Relaxed surfaces of FeCoSi2 (P21)

Miller indices refer to the conventional cell with roughly a = 4.4 Å, b = 4.4 Å, c = 4.4 Å, beta = 90.2°. A slab's termination, or an adsorbate's site, needn't be the most stable one. Unless it was free, the lattice is the bulk crystal's, which may come from another functional.

A (011) slab (8 Co, 8 Fe and 16 Si atoms, net moment 6.4 μB), relaxed in PBEsol with the first 14 atoms held:
32
Lattice="4.4035 0 0 -0.0236 6.2278 0 0 0 26.1805" pbc="T T F"
Si 0.692 0.639 10.739
Fe 3.77 5.015 10.756
Co 2.809 1.205 11.43
Fe 0.61 2.766 11.62
Si 2.883 3.339 12.294
Co 1.57 5.207 12.317
Si 3.688 5.898 12.883
Si 1.497 1.23 13.298
Fe 3.77 1.905 13.87
Si 0.668 3.756 13.853
Co 2.786 4.323 14.544
Fe 0.586 5.883 14.734
Si 2.883 0.229 15.408
Co 1.57 2.096 15.431
Si 1.599 1.392 7.105
Fe 3.805 1.869 7.702
Si 0.638 3.788 7.675
Co 2.8 4.244 8.353
Fe 0.601 5.942 8.5
Si 2.869 0.172 9.049
Co 1.598 2.099 9.273
Si 3.716 2.762 9.785
Si 1.5 4.359 10.172
Si 3.692 2.749 16.014
Si 1.5 4.352 16.395
Fe 3.774 5.007 16.896
Si 0.684 0.677 17.117
Co 2.825 1.187 17.661
Fe 0.591 2.846 17.846
Si 2.821 3.325 18.494
Co 1.542 5.207 18.471
Si 3.719 5.744 19.046

A (110) slab (8 Co, 8 Fe and 16 Si atoms, net moment 5.9 μB), relaxed in PBEsol with the first 14 atoms held:
32
Lattice="4.4061 0 0 0.0236 6.226 0 0 0 26.185" pbc="T T F"
Co 0.483 3.367 10.757
Si 1.827 5.212 10.757
Co 3.947 5.786 11.451
Fe 1.709 1.119 11.635
Si 3.988 1.691 12.307
Fe 2.697 3.55 12.316
Si 0.419 4.222 12.889
Si 2.603 5.785 13.296
Co 0.459 0.253 13.87
Si 1.803 2.098 13.87
Co 3.923 2.672 14.564
Fe 1.709 4.23 14.748
Fe 2.673 0.436 15.429
Si 3.988 4.803 15.42
Si 2.682 5.929 7.128
Co 0.48 0.272 7.718
Si 1.763 2.141 7.694
Co 3.934 2.617 8.369
Fe 1.75 4.28 8.507
Si 4.01 4.777 9.025
Fe 2.703 0.458 9.283
Si 0.423 1.11 9.787
Si 2.606 2.713 10.167
Si 0.398 1.07 16.028
Si 2.592 2.68 16.376
Co 0.469 3.331 16.892
Si 1.799 5.226 17.111
Co 3.946 5.731 17.672
Fe 1.71 1.176 17.866
Si 3.953 1.633 18.521
Fe 2.655 3.503 18.477
Si 0.43 4.044 19.049

A (021) slab (12 Co, 12 Fe and 24 Si atoms, net moment 10.8 μB), relaxed in PBEsol with the first 16 atoms held:
48
Lattice="4.4035 0 0 -0.0472 9.8502 0 0 0 24.6057" pbc="T T F"
Si 0.644 8.102 11.008
Co 1.57 3.084 11.06
Fe 0.61 0.548 11.171
Si 1.474 5.529 11.279
Si 3.688 3.919 11.378
Co 2.762 8.858 11.484
Si 2.883 1.305 11.629
Fe 3.746 6.351 11.609
Si 0.668 2.193 12.976
Co 1.547 7.026 13.029
Fe 0.586 4.49 13.139
Si 1.45 9.471 13.248
Si 3.665 7.861 13.347
Co 2.786 2.949 13.453
Fe 3.77 0.442 13.578
Si 2.859 5.247 13.598
Si 0.644 0.208 7.07
Co 1.551 5.148 7.256
Si 1.542 7.503 7.309
Fe 0.545 2.5 7.383
Si 3.706 5.895 7.378
Si 2.782 3.253 7.499
Co 2.795 0.935 7.589
Fe 3.76 8.267 7.697
Si 0.666 4.177 9.047
Co 1.557 8.974 9.107
Fe 0.604 6.466 9.228
Si 1.541 1.571 9.324
Si 3.687 9.808 9.391
Co 2.794 4.924 9.542
Fe 3.782 2.406 9.616
Si 2.878 7.205 9.642
Co 1.524 1.114 14.989
Si 0.66 6.158 14.967
Fe 0.547 8.446 15.106
Si 1.502 3.568 15.21
Si 3.682 1.93 15.335
Co 2.784 6.89 15.39
Fe 3.777 4.389 15.528
Si 2.81 9.208 15.585
Co 1.578 5.102 16.901
Fe 0.593 2.602 17.049
Si 0.628 0.279 17.081
Co 2.788 1.005 17.24
Si 3.751 5.888 17.295
Si 1.492 7.493 17.264
Fe 3.728 8.233 17.413
Si 2.811 3.272 17.537

A (210) slab (12 Co, 12 Fe and 24 Si atoms, net moment 11.8 μB), relaxed in PBEsol with the first 16 atoms held:
48
Lattice="4.4061 0 0 0.0236 9.8428 0 0 0 24.6004" pbc="T T F"
Fe 2.697 0.278 11.044
Si 1.827 5.298 11.008
Fe 1.733 7.599 11.166
Si 2.603 2.708 11.266
Si 0.419 1.097 11.375
Co 3.947 6.062 11.485
Co 0.483 3.548 11.592
Si 4.011 8.355 11.623
Fe 2.697 4.214 13.013
Si 1.827 9.234 12.977
Fe 1.709 1.692 13.135
Si 2.603 6.644 13.236
Si 0.419 5.033 13.344
Co 3.923 0.155 13.454
Si 3.988 2.448 13.592
Co 0.483 7.484 13.561
Si 1.774 7.3 7.092
Fe 2.67 2.329 7.186
Si 2.699 4.701 7.286
Fe 1.775 9.61 7.299
Si 0.433 3.084 7.364
Si 3.989 0.458 7.553
Co 3.947 8.002 7.588
Co 0.52 5.486 7.701
Si 1.811 1.352 9.051
Fe 2.729 6.173 9.084
Fe 1.757 3.669 9.193
Si 2.638 8.631 9.293
Si 0.448 7.006 9.4
Co 3.946 2.122 9.522
Si 4.027 4.402 9.631
Co 0.495 9.452 9.629
Si 1.819 3.334 14.971
Fe 2.653 8.138 14.992
Fe 1.709 5.632 15.091
Si 2.603 0.754 15.201
Si 0.411 8.96 15.328
Co 3.947 4.083 15.388
Co 0.478 1.574 15.504
Si 3.979 6.388 15.583
Fe 2.696 2.272 16.913
Fe 1.74 9.591 17.047
Si 1.746 7.261 17.081
Si 2.615 4.642 17.232
Co 3.918 8.038 17.246
Si 0.474 3.036 17.31
Co 0.454 5.395 17.371
Si 3.949 0.47 17.542

A (10-1) slab (8 Co, 8 Fe and 16 Si atoms, net moment 6.3 μB), relaxed in PBEsol:
32
Lattice="4.4014 0 0 0 6.2126 0 0 0 26.2016" pbc="T T F"
Si 2.254 2.19 7.1
Fe 0.028 1.63 7.676
Si 3.115 5.98 7.672
Co 0.965 5.515 8.353
Co 3.156 3.845 8.504
Si 0.895 3.353 9.055
Fe 2.19 1.453 9.268
Si 0.061 0.783 9.797
Si 2.277 5.426 10.171
Si 3.081 2.93 10.738
Fe 0.007 4.751 10.763
Co 0.971 2.326 11.447
Co 3.16 0.79 11.658
Si 0.879 0.198 12.314
Fe 2.201 4.572 12.322
Si 0.071 3.872 12.886
Si 2.271 2.349 13.316
Fe 0 1.648 13.88
Si 3.08 6.022 13.888
Co 0.959 5.43 14.543
Co 3.172 3.894 14.755
Fe 2.208 1.469 15.438
Si 0.88 3.29 15.464
Si 0.076 0.795 16.03
Si 2.261 5.437 16.404
Fe 4.391 4.767 16.934
Si 3.096 2.867 17.147
Co 0.955 2.375 17.697
Co 3.165 0.705 17.848
Si 0.914 0.24 18.53
Fe 2.229 4.59 18.525
Si 0.053 4.031 19.101

A (001) slab (6 Co, 6 Fe and 12 Si atoms, net moment 4.9 μB), relaxed in PBEsol with the first 8 atoms held:
24
Lattice="4.4035 0 0 0 4.4014 0 0 0 26.1199" pbc="T T F"
Fe 0.61 2.2 11.476
Si 1.497 4.328 11.575
Si 2.883 2.127 12.358
Fe 3.77 4.4 12.457
Co 1.57 3.431 13.695
Si 0.668 1.319 13.755
Co 2.786 1.231 14.644
Si 3.688 3.52 14.584
Si 1.518 0.021 7.201
Fe 0.624 2.235 7.207
Si 2.838 2.134 7.83
Fe 3.754 4.389 8.045
Co 1.596 3.45 9.332
Si 0.687 1.305 9.351
Co 2.811 1.231 10.239
Si 3.716 3.51 10.157
Fe 0.575 2.191 15.888
Si 1.486 4.324 15.99
Si 2.845 2.126 16.773
Fe 3.761 4.376 16.809
Co 1.452 3.426 18.086
Si 0.612 1.281 18.302
Co 2.798 1.215 18.866
Si 3.612 3.404 18.903

A (100) slab (6 Co, 6 Fe and 12 Si atoms, net moment 2.8 μB), relaxed in PBEsol:
24
Lattice="4.4014 0 0 0 4.4061 0 0 0 26.1297" pbc="T T F"
Si 2.31 1.69 7.232
Co 3.14 3.896 7.276
Si 0.923 3.97 7.796
Fe 0.077 1.71 8.057
Si 3.082 0.423 9.342
Fe 2.17 2.677 9.335
Si 0.047 2.607 10.151
Co 0.97 0.481 10.253
Co 3.158 3.955 11.475
Si 2.256 1.83 11.555
Fe 4.382 1.735 12.448
Si 0.869 4.013 12.37
Fe 2.181 2.718 13.681
Si 3.069 0.44 13.759
Si 0.056 2.623 14.575
Co 0.957 0.499 14.655
Co 3.17 3.972 15.877
Si 2.248 1.846 15.979
Fe 4.37 1.777 16.795
Si 0.882 4.03 16.788
Fe 2.278 2.743 18.073
Si 3.123 0.483 18.334
Co 0.939 0.557 18.854
Si 0.109 2.763 18.898

A (010) slab (6 Co, 6 Fe and 12 Si atoms, net moment 4.9 μB), relaxed in PBEsol with the first 8 atoms held:
24
Lattice="4.4035 0 0 -0.0236 4.4061 0 0 0 26.1123" pbc="T T F"
Fe 0.61 1.713 11.471
Si 2.883 2.595 11.544
Co 2.809 0.474 12.44
Si 0.668 3.991 12.352
Si 1.497 1.811 13.744
Fe 3.77 2.693 13.672
Si 3.712 0.415 14.553
Co 1.57 3.932 14.641
Fe 0.528 1.786 7.234
Si 2.723 2.591 7.168
Si 0.647 3.997 7.826
Co 2.807 0.431 8.055
Fe 3.788 2.674 9.285
Si 1.546 1.797 9.367
Si 3.73 0.402 10.134
Co 1.573 3.926 10.242
Fe 0.614 1.701 15.871
Si 2.885 2.604 15.956
Co 2.833 0.491 16.779
Si 0.666 3.973 16.762
Fe 3.753 2.606 18.063
Si 1.501 1.766 18.294
Co 1.588 3.958 18.831
Si 3.816 0.37 18.878

A (101) slab (8 Co, 8 Fe and 16 Si atoms, net moment 5.4 μB), relaxed in PBEsol:
32
Lattice="4.4014 0 0 0 6.246 0 0 0 26.1777" pbc="T T F"
Si 3.145 4.017 7.158
Si 2.234 0.217 7.679
Co 0.964 4.589 7.744
Fe 0.007 0.717 8.346
Fe 2.213 2.355 8.514
Si 0.069 2.885 9.081
Co 3.173 4.795 9.294
Si 0.89 5.462 9.814
Si 3.074 0.812 10.163
Si 2.273 3.316 10.743
Co 0.949 1.472 10.774
Fe 0.002 3.891 11.452
Fe 2.203 5.475 11.648
Co 3.167 1.659 12.3
Si 0.068 6.028 12.321
Si 0.879 2.338 12.895
Si 3.08 3.904 13.283
Si 2.269 0.214 13.857
Co 0.966 4.583 13.877
Fe 0.003 0.767 14.53
Fe 2.202 2.351 14.725
Si 0.072 2.926 15.435
Co 3.15 4.77 15.404
Si 0.874 5.43 16.014
Si 3.091 0.78 16.364
Co 0.972 1.447 16.883
Si 2.27 3.357 17.097
Fe 0.012 3.888 17.664
Fe 2.208 5.525 17.831
Co 3.165 1.653 18.434
Si 0.033 6.025 18.499
Si 0.944 2.225 19.02

A (102) slab (12 Co, 12 Fe and 24 Si atoms, net moment 11.1 μB), relaxed in PBEsol:
48
Lattice="4.4014 0 0 0 9.8687 0 0 0 24.6166" pbc="T T F"
Si 2.227 9.309 7.065
Co 3.156 4.403 7.25
Fe 2.191 1.739 7.318
Si 3.167 6.725 7.337
Si 0.919 5.117 7.387
Si 0.026 2.535 7.546
Fe 0 0.209 7.559
Co 0.98 7.517 7.715
Si 2.261 3.4 9.033
Co 3.188 8.231 9.095
Fe 2.209 5.71 9.236
Si 3.093 0.811 9.298
Si 0.9 9.068 9.404
Fe 4.4 4.153 9.544
Co 0.943 1.639 9.643
Si 0.08 6.445 9.663
Co 3.165 2.299 11.041
Si 2.272 7.349 11.006
Fe 2.2 9.656 11.161
Si 3.074 4.743 11.265
Si 0.881 3.132 11.386
Fe 0.004 8.103 11.49
Si 0.071 0.533 11.643
Co 0.958 5.576 11.615
Si 2.272 1.419 12.974
Co 3.159 6.245 13.002
Fe 2.204 3.718 13.127
Si 3.081 8.688 13.231
Si 0.873 7.077 13.352
Fe 0 2.165 13.456
Si 0.072 4.471 13.61
Co 0.964 9.522 13.576
Co 3.143 0.313 14.974
Si 2.281 5.376 14.953
Fe 2.199 7.667 15.073
Si 3.101 2.753 15.212
Si 0.893 1.141 15.319
Fe 0.009 6.111 15.381
Co 0.988 3.59 15.522
Si 0.06 8.421 15.584
Co 3.181 4.303 16.902
Fe 2.201 1.743 17.058
Si 2.227 9.286 17.07
Si 3.119 6.704 17.23
Fe 4.392 0.213 17.298
Si 0.966 5.095 17.279
Co 0.955 7.418 17.367
Si 0.026 2.512 17.551

A (111) slab (10 Co, 10 Fe and 20 Si atoms, net moment 9.7 μB), relaxed in PBEsol with the first 16 atoms held:
40
Lattice="6.226 0 0 3.0949 5.4045 0 0 0 26.5546" pbc="T T F"
Si 4.119 2.636 11.212
Si 6.654 3.609 11.195
Si 4.517 5.323 11.194
Fe 1.986 2.047 11.871
Si 5.114 0.26 12.146
Fe 5.777 2.455 12.991
Co 3.537 3.968 12.999
Co 5.952 5.145 12.98
Si 3.543 1.807 13.733
Si 7.631 3.521 13.731
Si 1.007 0.834 13.75
Fe 5.101 0.245 14.409
Si 5.097 3.862 14.684
Fe 2.666 0.652 15.529
Co 6.651 2.165 15.537
Co 2.84 3.342 15.518
Si 5.118 3.873 7.147
Fe 2.612 0.656 8.004
Co 6.7 2.228 8.041
Co 2.896 3.302 8.038
Si 4.55 1.731 8.509
Si 7.224 4.456 8.53
Si 0.445 0.006 8.551
Fe 5.096 3.85 9.427
Si 2.006 2.058 9.659
Co 3.571 0.339 10.443
Co 5.932 1.537 10.428
Fe 2.67 4.291 10.447
Si 0.429 0.011 16.276
Si 4.525 1.707 16.293
Si 7.21 4.425 16.285
Fe 5.069 3.847 16.949
Si 1.983 2.047 17.186
Co 5.988 1.519 18.05
Co 3.564 0.342 18.063
Fe 2.651 4.255 18.103
Si 4.148 2.552 18.826
Si 6.646 3.609 18.816
Si 4.502 5.388 18.795
Fe 2.023 2.109 19.361

A (11-1) slab (10 Co, 10 Fe and 20 Si atoms, net moment 8.3 μB), relaxed in PBEsol with the first 16 atoms held:
40
Lattice="6.2126 0 0 -3.1044 5.3968 0 0 0 26.6104" pbc="T T F"
Co -0.787 3.434 11.048
Fe 1.464 4.949 11.041
Fe 1.645 2.244 11.05
Si 3.872 1.73 11.899
Co -2.317 5.34 12.164
Si 0.193 2.061 12.83
Si 2.34 3.774 12.822
Si -0.193 4.762 12.827
Fe 4.749 0.437 13.597
Co 2.317 1.626 13.595
Fe -1.645 3.142 13.588
Si -2.34 5.32 14.446
Co 0.787 3.533 14.711
Si 3.298 0.254 15.377
Si -0.768 1.967 15.369
Si 2.911 2.954 15.374
Co 0.784 3.549 7.254
Si 3.32 0.223 7.748
Si -0.707 2.006 7.745
Si 2.866 3.021 7.747
Fe 1.471 1.304 8.475
Fe -1.492 4.091 8.476
Co 2.377 5.27 8.494
Si 0.776 3.543 9.385
Co 3.896 1.761 9.625
Si 2.35 0.183 10.279
Si -0.194 1.174 10.276
Si 3.302 3.875 10.273
Fe 1.471 1.301 16.163
Fe -1.496 4.04 16.156
Co 2.341 5.243 16.162
Si 0.767 3.515 16.923
Co 3.895 1.721 17.15
Si 2.321 0.155 18.057
Si -0.211 1.114 18.099
Si 3.329 3.843 18.063
Co -0.749 3.33 18.55
Fe 1.686 2.274 18.569
Fe 1.386 4.9 18.583
Si 3.875 1.684 19.445
